Relaxed structures from a DFT study of interstitial H in amorphous In-Zn oxide (In:Zn = 2:1)

They can include metastable forms and reference structures, such as a clean host or a free molecule. Learned potentials proposed many of the starting structures, and made any amorphous part.

A periodic cell (HIn48O96Zn24, charge +1), relaxed in HSE06:
169
Lattice="13.0111 0 0 0 13.0111 0 0 0 13.0111" pbc="T T T"
O 4.937 6.222 0.129
In 12.149 8.164 0.095
O 8.186 6.505 0.234
In 1.964 9.691 0.305
O 7.885 2.772 0.415
Zn 1.683 6.317 0.392
O 5.612 8.971 0.359
O 4.168 3.577 0.479
In 11.951 4.046 0.558
O 11.044 1.98 0.732
In 2.111 3.107 0.928
O 12.773 6.055 0.869
In 2.097 12.845 0.9
O 2.669 7.922 1.099
O 6.776 11.343 1.135
Zn 5.989 2.995 1.151
O 9.969 4.536 1.347
O 10.713 11.168 1.291
O 0.092 12.644 1.296
Zn 6.657 0.221 1.402
In 6.461 7.154 1.372
O 3.17 11.155 1.403
Zn 5.055 10.454 1.466
O 0.336 9.454 1.57
In 9.336 9.532 1.573
O 10.794 8.06 1.655
In 9.294 2.495 1.943
O 6.371 4.876 1.883
O 2.236 5.056 1.885
In 9.552 6.458 1.944
O 2.478 1.449 2.127
O 0.211 3.266 2.128
In 4.269 5.319 2.113
O 8.345 0.629 2.494
In 12.347 1.367 2.468
Zn 9.634 12.272 2.517
O 8.072 7.904 2.594
O 5.883 1.599 2.691
Zn 1.552 8.304 2.734
In 12.42 10.986 2.714
Zn 0.402 5.296 2.754
O 4.987 7.149 2.889
O 5.087 10.36 3.39
O 9.049 10.518 3.437
Zn 3.054 11.216 3.404
In 3.984 1.857 3.472
O 11.291 12.63 3.477
O 10.678 2.28 3.586
O 8.239 3.4 3.7
Zn 6.593 4.55 3.742
O 0.725 6.978 3.846
O 4.569 3.944 3.888
In 7.065 10.518 3.881
O 1.07 11.728 3.918
O 9.953 6.165 3.988
O 2.563 9.373 3.99
In 7.382 1.487 4.323
O 12.032 9.415 4.315
O 3.703 12.91 4.301
O 12.249 4.804 4.376
In 4.577 8.554 4.378
In 10.21 4.106 4.523
O 12.954 1.438 4.643
In 11.695 7.236 4.649
Zn 8.177 7.377 4.613
O 2.507 2.36 4.923
In 10.896 0.745 5.143
In 0.623 3.404 5.127
O 6.842 8.809 5.116
Zn 10.276 9.888 5.087
O 6.745 12.236 5.05
O 6.995 5.832 5.169
In 1.695 0.414 5.295
In 1.074 10.237 5.383
O 8.887 1.014 5.743
In 1.847 6.789 5.654
O 3.92 7.2 5.802
O 6.346 2.553 5.864
In 3.861 3.793 5.92
O 9.803 8.045 5.857
In 4.663 11.978 5.897
O 1.985 4.805 6.005
O 9.936 11.366 6.206
O 4.59 9.956 6.258
O 9.514 3.723 6.45
O 2.48 11.714 6.355
In 7.488 4.282 6.514
O 12.683 6.961 6.527
Zn 5.677 6.577 6.635
O 1.672 8.647 6.577
In 8.12 12.248 6.683
Zn 6.356 9.372 6.934
O 12.644 3.488 6.978
O 12.757 10.484 6.986
O 11.192 0.643 7.21
O 5.11 4.827 7.264
O 1.191 0.837 7.361
O 3.896 2.35 7.442
O 5.539 12.864 7.539
Zn 12.996 8.64 7.604
In 3.45 8.69 7.632
In 9.406 7.162 7.706
In 9.395 2.071 7.845
In 12.586 5.325 7.761
O 7.666 6.053 7.81
In 11.294 11.614 7.803
In 5.829 1.919 7.894
O 7.304 10.686 7.934
O 5.42 8.055 8.042
In 12.598 1.857 8.219
In 1.918 12.125 8.312
O 7.498 3.175 8.412
O 8.323 0.33 8.47
O 10.723 5.793 8.457
O 2.659 6.826 8.544
Zn 3.933 5.315 8.765
Zn 2.721 2.074 8.852
O 2.454 10.196 9.036
O 10.875 2.31 9.348
In 6.331 12.143 9.316
O 9.456 8.358 9.399
Zn 8.335 9.933 9.423
O 12.988 11.931 9.386
O 12.858 8.567 9.482
O 10.245 11.013 9.453
In 7.167 4.962 9.556
O 0.942 2.382 9.724
O 2.803 0.31 9.811
O 0.129 5.532 9.815
O 5.839 1.147 9.993
O 3.409 3.81 10.049
Zn 5.444 7.832 9.995
O 5.361 5.879 10.082
H 12.619 12.5 10.142
Zn 9.268 12.552 10.131
In 1.713 7.269 10.31
Zn 11.017 9.195 10.308
In 10.991 5.656 10.479
In 0.605 10.198 10.543
Zn 3.571 10.356 10.648
In 1.431 4.147 10.734
O 8.777 5.67 10.715
O 6.989 8.728 10.684
O 7.739 11.44 10.661
O 3.697 8.419 10.881
O 5.056 11.483 10.971
Zn 1.141 0.972 11.105
O 9.083 1.018 11.324
O 6.709 3.862 11.346
O 12.309 0.305 11.446
In 4.298 0.45 11.357
In 7.204 1.807 11.522
In 10.934 1.911 11.473
In 8.661 7.688 11.48
O 10.853 7.422 11.589
In 4.579 4.719 11.71
O 2.419 5.771 11.689
O 10.742 4.033 11.776
O 2.02 11.091 11.822
O 11.95 10.135 11.858
O 0.958 8.315 11.958
In 6.851 10.327 12.198
O 2.585 1.105 12.392
O 0.661 3.33 12.45
In 8.527 4.559 12.554
Zn 4.127 7.862 12.674
O 8.681 9.404 12.687
O 5.773 0.998 12.808
Zn 11.826 11.885 12.793

A periodic cell (HIn48O96Zn24, charge +1), relaxed in r2SCAN:
169
Lattice="13.0111 0 0 0 13.0111 0 0 0 13.0111" pbc="T T T"
O 4.922 6.222 0.125
In 12.109 8.168 0.149
In 1.924 9.634 0.24
Zn 1.646 6.379 0.324
O 8.186 6.526 0.262
O 7.885 2.751 0.419
O 5.603 8.963 0.369
O 4.147 3.559 0.492
In 11.904 4.059 0.687
O 11.063 2.008 0.8
In 2.065 12.788 0.805
In 2.083 3.077 0.916
O 12.717 6.056 0.932
Zn 5.983 2.986 1.123
O 2.714 7.921 1.139
O 6.738 11.349 1.112
O 10.692 11.168 1.245
O 0.077 12.584 1.292
Zn 6.65 0.207 1.403
In 6.435 7.162 1.39
O 3.147 11.104 1.376
O 9.944 4.535 1.489
Zn 5.033 10.441 1.486
O 0.342 9.408 1.58
In 9.279 9.552 1.58
O 10.763 8.083 1.719
O 6.385 4.865 1.847
O 2.187 5.071 1.837
In 9.272 2.48 1.977
In 9.509 6.483 1.996
O 2.454 1.382 2.072
In 4.237 5.311 2.09
O 0.264 3.22 2.324
O 8.329 0.624 2.499
In 12.314 1.268 2.459
Zn 9.606 12.259 2.501
O 8.019 7.94 2.624
O 5.898 1.591 2.658
Zn 0.418 5.489 2.716
Zn 1.603 8.304 2.75
In 12.383 10.939 2.682
O 4.982 7.109 2.932
In 3.989 1.813 3.384
O 5.101 10.342 3.413
O 9.033 10.573 3.394
Zn 3.007 11.201 3.374
O 11.268 12.597 3.462
O 10.661 2.255 3.623
O 8.201 3.402 3.745
Zn 6.572 4.574 3.72
O 4.574 3.932 3.83
O 0.772 7.011 3.915
In 7.092 10.479 3.901
O 1.033 11.701 3.903
O 2.579 9.376 4.015
O 9.862 6.208 4.066
In 7.346 1.464 4.335
O 12.2 4.88 4.347
O 12.082 9.365 4.263
O 3.705 12.876 4.251
In 4.573 8.535 4.411
In 10.176 4.112 4.492
O 12.925 1.401 4.643
In 0.667 3.375 4.578
Zn 8.183 7.39 4.644
In 11.687 7.216 4.663
O 2.521 2.326 4.806
O 6.764 12.256 5.034
In 1.691 0.394 5.246
In 10.835 0.668 5.163
O 6.975 5.827 5.171
O 6.864 8.778 5.175
In 1.013 10.178 5.356
Zn 10.645 9.915 5.487
O 8.848 1.091 5.801
In 1.836 6.726 5.774
In 4.688 11.954 5.84
O 6.294 2.584 5.851
In 3.914 3.724 5.873
O 1.973 4.682 5.86
O 3.905 7.184 5.857
O 9.889 8.103 5.939
O 10.03 11.564 6.185
O 4.623 9.945 6.275
O 2.449 11.648 6.279
O 9.61 3.783 6.487
In 7.538 4.275 6.487
O 12.676 6.904 6.574
O 1.626 8.649 6.621
Zn 5.677 6.556 6.675
In 8.128 12.277 6.701
O 12.389 10.25 6.802
H 1.005 3.842 6.868
Zn 6.376 9.352 6.986
O 0.058 3.56 7.067
O 11.217 0.746 7.237
O 1.322 0.916 7.296
O 5.071 4.805 7.286
O 3.888 2.286 7.407
O 5.574 12.843 7.514
Zn 12.957 8.59 7.648
In 3.442 8.708 7.642
In 9.344 7.208 7.736
In 12.407 5.331 7.848
O 7.61 6.075 7.799
In 5.84 1.918 7.889
In 9.447 2.101 7.895
O 7.361 10.678 7.938
In 11.399 11.709 7.897
O 5.407 8.047 8.075
In 2.067 12.172 8.238
In 12.704 1.781 8.256
O 7.522 3.187 8.398
O 8.373 0.339 8.515
O 10.575 5.766 8.533
O 2.58 6.784 8.508
Zn 3.882 5.312 8.758
Zn 2.786 2.106 8.903
O 2.541 10.215 9.001
O 0.141 12.057 9.123
O 10.997 2.497 9.334
In 6.346 12.143 9.322
O 9.467 8.384 9.444
O 12.935 8.626 9.538
Zn 8.391 9.98 9.453
O 10.304 11.02 9.504
In 7.121 4.966 9.552
O 2.876 0.299 9.797
O 0.98 2.322 9.786
O 0.045 5.515 9.873
O 5.851 1.154 9.985
O 3.382 3.779 10.021
Zn 5.408 7.838 10.023
O 5.306 5.889 10.077
Zn 9.336 12.562 10.175
In 1.66 7.296 10.306
Zn 11.047 9.164 10.373
In 0.521 10.472 10.409
In 10.932 5.633 10.565
Zn 3.576 10.362 10.641
O 8.715 5.687 10.736
O 6.948 8.758 10.67
O 7.772 11.476 10.676
In 1.383 4.112 10.772
O 3.636 8.416 10.898
Zn 1.089 0.723 10.977
O 5.068 11.478 11.004
O 9.143 1.081 11.285
In 4.302 0.478 11.379
O 6.668 3.86 11.352
In 7.234 1.806 11.507
In 11.012 1.962 11.482
In 8.618 7.708 11.488
O 12.283 0.325 11.555
O 10.822 7.438 11.623
In 4.533 4.715 11.705
O 2.429 5.726 11.661
O 1.992 11.1 11.795
O 10.651 4.048 11.888
O 12.02 10.129 11.862
O 0.936 8.075 12.109
In 6.814 10.353 12.19
O 2.512 1.116 12.323
O 0.56 3.391 12.532
In 8.467 4.57 12.592
Zn 4.12 7.87 12.682
O 8.67 9.435 12.668
O 5.778 1.026 12.814
Zn 11.775 11.9 12.773

A periodic cell (HIn48O96Zn24, charge +1), relaxed in HSE06:
169
Lattice="13.0111 0 0 0 13.0111 0 0 0 13.0111" pbc="T T T"
O 4.926 6.226 0.137
In 12.104 8.175 0.126
Zn 1.645 6.387 0.339
O 8.181 6.518 0.256
In 1.897 9.65 0.25
O 7.895 2.768 0.415
O 5.625 8.96 0.38
O 4.137 3.588 0.483
In 11.915 4.046 0.662
O 11.061 2.021 0.804
O 12.713 6.037 0.928
In 2.074 12.826 0.864
In 2.099 3.118 0.954
O 6.668 11.409 1
Zn 5.973 2.99 1.113
O 2.695 7.952 1.14
O 10.703 11.162 1.257
O 0.089 12.608 1.32
Zn 6.653 0.243 1.381
O 9.951 4.545 1.445
In 6.442 7.157 1.391
O 3.123 11.12 1.378
Zn 5.033 10.461 1.467
O 0.317 9.43 1.577
In 9.283 9.543 1.562
O 10.75 8.078 1.669
O 6.365 4.86 1.865
O 2.201 5.091 1.87
In 9.276 2.502 1.972
In 9.525 6.476 1.983
O 2.508 1.428 2.074
In 4.247 5.316 2.099
O 0.27 3.217 2.329
O 8.333 0.65 2.485
In 12.295 1.282 2.456
Zn 9.594 12.264 2.491
O 8.038 7.896 2.618
O 5.901 1.597 2.682
Zn 0.396 5.483 2.713
Zn 1.563 8.324 2.749
In 12.376 10.952 2.7
O 4.985 7.112 2.926
O 8.944 10.591 3.31
In 4.006 1.81 3.424
O 5.111 10.327 3.392
Zn 3.005 11.203 3.379
O 11.256 12.609 3.458
O 10.666 2.271 3.622
O 8.219 3.406 3.733
Zn 6.568 4.553 3.733
O 4.565 3.924 3.858
O 0.748 7.009 3.91
O 1.021 11.7 3.923
O 9.897 6.199 4.05
O 2.566 9.381 4.007
In 7.069 10.465 3.958
In 7.376 1.476 4.328
O 12.087 9.355 4.274
O 3.705 12.871 4.274
O 12.205 4.855 4.362
In 4.545 8.538 4.383
In 10.178 4.111 4.509
O 12.932 1.4 4.636
In 0.669 3.362 4.565
Zn 8.182 7.364 4.628
In 11.692 7.2 4.691
O 2.515 2.316 4.821
O 6.757 12.229 5.085
In 10.858 0.679 5.153
O 6.988 5.808 5.184
O 6.877 8.761 5.184
In 1.685 0.394 5.265
In 1.022 10.184 5.364
Zn 10.702 9.865 5.574
In 1.832 6.726 5.736
O 8.874 1.049 5.763
O 1.952 4.686 5.844
O 3.887 7.187 5.821
O 6.337 2.554 5.865
In 3.88 3.74 5.883
In 4.674 11.95 5.862
O 9.921 8.054 5.974
O 4.611 9.937 6.239
O 10.049 11.525 6.204
O 2.433 11.659 6.292
O 9.573 3.754 6.478
In 7.515 4.269 6.512
Zn 5.66 6.56 6.638
O 12.703 6.9 6.582
O 1.641 8.639 6.594
In 8.17 12.254 6.689
O 12.412 10.249 6.818
H 0.991 3.855 6.856
Zn 6.356 9.358 6.978
O 0.06 3.59 7.108
O 11.239 0.737 7.215
O 1.311 0.911 7.308
O 5.055 4.825 7.258
O 3.899 2.337 7.429
In 3.439 8.703 7.624
O 5.466 12.84 7.556
Zn 13.005 8.593 7.659
O 7.636 6.049 7.821
In 9.362 7.167 7.759
In 5.835 1.899 7.883
In 9.438 2.093 7.875
In 12.472 5.37 7.893
O 7.341 10.693 7.921
In 11.42 11.718 7.899
O 5.394 8.041 8.054
In 12.705 1.797 8.251
In 2.074 12.177 8.252
O 7.503 3.18 8.408
O 8.356 0.349 8.469
O 10.622 5.757 8.545
O 2.585 6.8 8.534
Zn 3.893 5.315 8.762
Zn 2.787 2.114 8.918
O 2.577 10.215 8.962
O 0.152 12.031 9.124
O 10.974 2.432 9.318
In 6.32 12.135 9.308
O 9.462 8.382 9.431
Zn 8.381 9.974 9.427
O 12.955 8.628 9.546
O 10.301 11.033 9.479
In 7.135 4.957 9.566
O 2.876 0.313 9.793
O 0.966 2.338 9.793
O 0.057 5.516 9.909
O 5.859 1.143 9.984
O 3.373 3.799 10.039
Zn 5.408 7.826 10.008
O 5.324 5.874 10.078
Zn 9.294 12.564 10.143
In 1.7 7.308 10.338
Zn 11.04 9.168 10.358
In 0.51 10.464 10.412
In 10.94 5.636 10.575
Zn 3.566 10.348 10.63
O 7.75 11.458 10.639
O 8.73 5.683 10.743
O 6.953 8.739 10.669
In 1.392 4.116 10.79
O 3.651 8.407 10.912
Zn 1.089 0.747 10.996
O 5.058 11.479 10.978
O 9.113 1.081 11.27
In 4.308 0.462 11.374
O 6.681 3.869 11.357
In 7.219 1.825 11.499
In 10.98 1.944 11.463
In 8.616 7.705 11.491
O 12.273 0.34 11.57
O 10.816 7.439 11.612
In 4.53 4.738 11.712
O 2.431 5.735 11.676
O 1.987 11.045 11.766
O 10.682 4.029 11.861
O 12.012 10.13 11.854
O 0.929 8.076 12.118
In 6.81 10.344 12.166
O 2.528 1.052 12.329
O 0.607 3.4 12.557
In 8.476 4.573 12.589
Zn 4.126 7.882 12.713
O 8.657 9.43 12.666
O 5.761 1.085 12.801
Zn 11.785 11.9 12.785

A periodic cell (HIn48O96Zn24, charge -1), relaxed in r2SCAN:
169
Lattice="13.0111 0 0 0 13.0111 0 0 0 13.0111" pbc="T T T"
O 4.89 6.226 0.136
In 12.104 8.141 0.12
O 7.911 2.737 0.343
O 8.203 6.591 0.252
O 5.642 8.965 0.335
In 1.996 9.64 0.34
Zn 1.647 6.381 0.372
O 4.074 3.551 0.464
In 11.865 4.155 0.692
O 11.03 2.077 0.757
In 2.046 12.792 0.793
In 2.003 3.162 0.928
O 6.76 11.399 0.917
O 12.742 6.111 0.971
Zn 5.932 2.938 1.058
O 2.723 7.895 1.189
O 0.034 12.629 1.2
Zn 6.683 0.232 1.296
In 6.434 7.182 1.344
Zn 5.128 10.478 1.42
O 3.212 11.155 1.382
O 10.661 11.154 1.36
O 9.907 4.584 1.547
O 0.348 9.435 1.597
In 9.245 9.579 1.596
O 10.746 8.113 1.7
O 6.396 4.806 1.774
O 2.204 5.105 1.869
O 2.4 1.426 2.019
In 9.261 2.531 1.977
In 9.522 6.515 2.04
In 4.254 5.279 2.085
O 0.199 3.362 2.232
O 8.314 0.649 2.361
In 12.328 1.376 2.407
O 5.835 1.539 2.603
O 7.999 7.945 2.626
Zn 9.6 12.318 2.635
In 12.38 10.978 2.7
Zn 0.427 5.34 2.833
Zn 1.506 8.271 2.765
O 5.047 7.049 2.943
O 5.173 10.249 3.333
In 3.925 1.767 3.387
O 8.97 10.617 3.404
Zn 3.076 11.16 3.354
O 11.32 12.68 3.455
O 10.694 2.348 3.553
O 8.181 3.383 3.736
Zn 6.569 4.524 3.662
O 4.583 3.852 3.772
O 0.695 6.973 3.908
O 1.074 11.685 3.866
O 2.593 9.341 3.969
In 7.088 10.413 4.039
In 7.281 1.44 4.236
O 9.816 6.228 4.153
O 3.732 12.811 4.205
O 12.168 9.431 4.337
In 4.57 8.5 4.376
O 0.017 1.472 4.489
In 10.126 4.07 4.628
O 12.148 4.842 4.554
Zn 8.086 7.27 4.58
In 11.686 7.203 4.777
O 2.558 2.201 4.956
In 0.667 3.397 5.053
O 6.925 5.744 5.141
O 6.715 12.191 5.119
In 1.607 0.318 5.221
In 10.964 0.802 5.167
O 8.898 0.858 5.329
O 6.948 8.694 5.265
In 1.059 10.169 5.341
O 2.18 4.768 5.546
In 1.881 6.74 5.741
Zn 10.885 10.013 5.73
O 6.232 2.511 5.819
In 3.977 3.675 5.853
O 3.966 7.196 5.87
In 4.671 11.943 5.87
O 10.149 8.209 6.054
O 4.676 9.902 6.195
O 2.478 11.686 6.278
O 10.389 11.776 6.3
In 7.424 4.225 6.534
H 11.262 1.878 6.554
O 9.43 3.664 6.579
O 12.821 6.861 6.604
O 1.712 8.654 6.581
In 8.356 12.321 6.565
Zn 5.723 6.593 6.676
O 12.605 10.277 6.949
Zn 6.421 9.416 7.033
O 0.213 3.466 7.13
O 0.459 0.263 7.217
O 5.095 4.822 7.254
O 3.896 2.279 7.427
In 3.505 8.686 7.626
In 9.344 7.23 7.697
Zn 0.058 8.525 7.663
O 5.172 12.665 7.716
In 5.864 1.726 7.826
In 12.507 5.211 7.801
O 7.59 6.129 7.761
O 7.563 10.742 7.821
In 11.786 11.866 8.027
O 7.806 0.637 8.081
O 5.467 8.098 8.101
In 2.076 12.076 8.249
In 12.437 1.897 8.255
O 10.694 5.882 8.408
In 9.286 2.237 8.476
O 7.359 3.289 8.505
O 2.598 6.777 8.483
O 10.737 0.589 8.636
Zn 3.862 5.294 8.697
Zn 2.863 2.159 8.963
O 2.641 10.159 8.98
In 6.526 12.19 9.245
Zn 8.726 10.16 9.294
O 9.421 8.373 9.422
O 10.609 10.826 9.438
O 11.066 3.155 9.477
O 0.012 8.531 9.547
O 2.985 0.297 9.643
In 7.03 5.072 9.559
O 0.401 12.032 9.624
O 0.942 2.171 9.705
O 0.09 5.491 9.854
O 5.8 1.147 9.983
O 3.311 3.802 10.005
Zn 5.417 7.87 10.048
O 5.203 5.928 10.059
In 1.673 7.19 10.314
Zn 11.132 9.032 10.292
Zn 9.883 12.564 10.303
In 10.893 5.466 10.416
O 8.985 1.595 10.631
In 0.621 10.231 10.618
Zn 3.691 10.315 10.613
O 8.068 11.608 10.559
Zn 1.216 0.492 10.72
In 1.299 4.008 10.731
O 8.68 5.687 10.692
O 6.955 8.751 10.7
O 3.647 8.376 10.906
O 5.218 11.434 10.937
In 4.325 0.379 11.324
In 7.128 1.941 11.419
O 6.551 3.984 11.415
In 8.682 7.733 11.437
O 11.36 0.128 11.485
In 10.849 2.116 11.523
O 10.877 7.346 11.53
In 4.454 4.744 11.706
O 2.353 5.652 11.705
O 2.154 11.024 11.83
O 11.995 10.046 11.945
O 10.547 4.17 12.003
O 0.99 8.171 12.076
In 6.932 10.392 12.059
O 2.458 0.954 12.181
O 0.481 3.336 12.492
In 8.392 4.631 12.613
O 8.748 9.462 12.641
Zn 4.127 7.895 12.7
O 5.74 1.09 12.774
Zn 11.597 11.81 12.812

A periodic cell (HIn48O96Zn24, charge -1), relaxed in HSE06:
169
Lattice="13.0111 0 0 0 13.0111 0 0 0 13.0111" pbc="T T T"
O 4.891 6.234 0.145
In 12.1 8.129 0.117
O 8.195 6.577 0.247
O 7.918 2.773 0.328
O 5.657 8.958 0.349
In 1.95 9.652 0.342
Zn 1.646 6.398 0.378
O 4.061 3.586 0.456
O 11.035 2.092 0.748
In 11.883 4.145 0.674
O 6.669 11.451 0.822
In 2.052 12.835 0.839
Zn 5.918 2.955 1.05
In 2.013 3.211 0.967
O 12.737 6.097 0.977
O 2.71 7.935 1.191
O 0.048 12.661 1.228
Zn 6.687 0.266 1.264
In 6.434 7.179 1.344
Zn 5.106 10.485 1.401
O 10.672 11.143 1.392
O 3.17 11.166 1.377
O 9.927 4.592 1.525
O 0.325 9.452 1.608
In 9.261 9.568 1.583
O 10.733 8.098 1.666
O 6.362 4.807 1.8
O 2.21 5.135 1.899
O 2.448 1.472 2.016
In 9.268 2.55 1.952
In 9.53 6.503 2.034
In 4.256 5.292 2.09
O 0.195 3.359 2.218
O 8.319 0.678 2.307
In 12.313 1.393 2.413
O 5.83 1.553 2.615
O 8.011 7.901 2.614
In 12.376 10.993 2.723
Zn 9.578 12.326 2.662
Zn 0.401 5.343 2.836
Zn 1.477 8.288 2.771
O 5.044 7.057 2.94
O 5.16 10.231 3.311
O 8.883 10.619 3.329
In 3.931 1.769 3.423
Zn 3.067 11.169 3.353
O 10.687 2.361 3.543
O 11.314 12.694 3.457
O 8.196 3.399 3.708
Zn 6.55 4.507 3.681
O 4.558 3.851 3.803
O 0.684 6.978 3.924
O 1.06 11.692 3.892
O 2.573 9.354 3.97
O 9.846 6.23 4.146
In 7.052 10.394 4.054
In 7.301 1.481 4.2
O 3.731 12.813 4.216
In 4.53 8.504 4.351
O 12.172 9.435 4.355
O 0.017 1.484 4.486
O 12.163 4.829 4.55
In 10.136 4.078 4.616
Zn 8.067 7.25 4.553
In 11.694 7.191 4.814
O 2.551 2.195 4.983
In 0.655 3.387 5.094
O 6.69 12.133 5.144
In 1.59 0.323 5.231
O 8.89 0.729 5.189
In 10.95 0.815 5.151
O 6.934 5.731 5.152
O 6.964 8.687 5.267
In 1.058 10.175 5.351
O 2.148 4.756 5.63
In 1.874 6.735 5.727
O 6.288 2.513 5.812
O 3.947 7.197 5.839
Zn 10.907 9.987 5.777
In 3.958 3.689 5.87
In 4.661 11.939 5.879
O 10.193 8.174 6.105
O 4.664 9.898 6.17
O 2.47 11.707 6.283
O 10.367 11.743 6.326
O 9.427 3.639 6.54
In 7.443 4.229 6.545
In 8.341 12.305 6.54
H 11.206 1.817 6.568
O 12.839 6.844 6.628
O 1.716 8.646 6.561
Zn 5.714 6.592 6.651
Zn 6.41 9.422 7.019
O 12.63 10.284 6.97
O 0.127 3.446 7.137
O 0.45 0.268 7.229
O 5.086 4.837 7.243
O 3.941 2.301 7.434
In 3.503 8.684 7.603
In 9.366 7.201 7.726
Zn 0.093 8.526 7.678
O 5.215 12.679 7.692
In 5.895 1.723 7.802
In 12.534 5.212 7.833
O 7.617 6.114 7.77
O 7.56 10.741 7.817
O 7.837 0.644 8.04
In 11.778 11.87 8.016
O 5.456 8.094 8.078
In 2.066 12.072 8.25
In 12.443 1.879 8.301
O 10.711 5.856 8.43
In 9.293 2.22 8.497
O 7.376 3.292 8.504
O 2.605 6.802 8.51
O 10.751 0.575 8.66
Zn 3.872 5.314 8.704
O 2.673 10.167 8.933
Zn 2.906 2.17 8.974
In 6.545 12.194 9.227
Zn 8.745 10.159 9.267
O 9.416 8.364 9.426
O 10.635 10.807 9.432
O 11.056 3.112 9.493
O 3.009 0.298 9.613
In 7.043 5.07 9.559
O 0.039 8.542 9.566
O 0.408 12.045 9.626
O 0.966 2.185 9.714
O 0.094 5.477 9.87
O 5.825 1.135 9.966
O 3.316 3.821 10.014
Zn 5.413 7.867 10.029
O 5.226 5.924 10.057
In 1.707 7.214 10.341
Zn 11.133 9.015 10.295
Zn 9.889 12.531 10.311
In 10.903 5.477 10.432
O 8.07 11.592 10.535
O 8.956 1.609 10.631
In 0.581 10.257 10.617
Zn 3.675 10.306 10.593
Zn 1.27 0.497 10.706
In 1.32 4.018 10.743
O 8.687 5.69 10.693
O 6.95 8.732 10.715
O 3.653 8.372 10.916
O 5.221 11.426 10.893
In 4.359 0.352 11.304
In 7.111 1.973 11.406
O 6.552 4.001 11.407
In 8.671 7.732 11.444
O 11.298 0.122 11.528
In 10.806 2.103 11.524
O 10.868 7.347 11.532
In 4.46 4.769 11.709
O 2.366 5.666 11.707
O 2.142 10.96 11.796
O 10.567 4.166 11.991
O 11.997 10.04 11.959
In 6.924 10.385 12.04
O 0.974 8.132 12.108
O 2.509 0.866 12.174
O 0.536 3.355 12.507
In 8.412 4.639 12.594
O 8.729 9.46 12.648
O 5.734 1.139 12.75
Zn 4.129 7.911 12.723
Zn 11.591 11.806 12.843
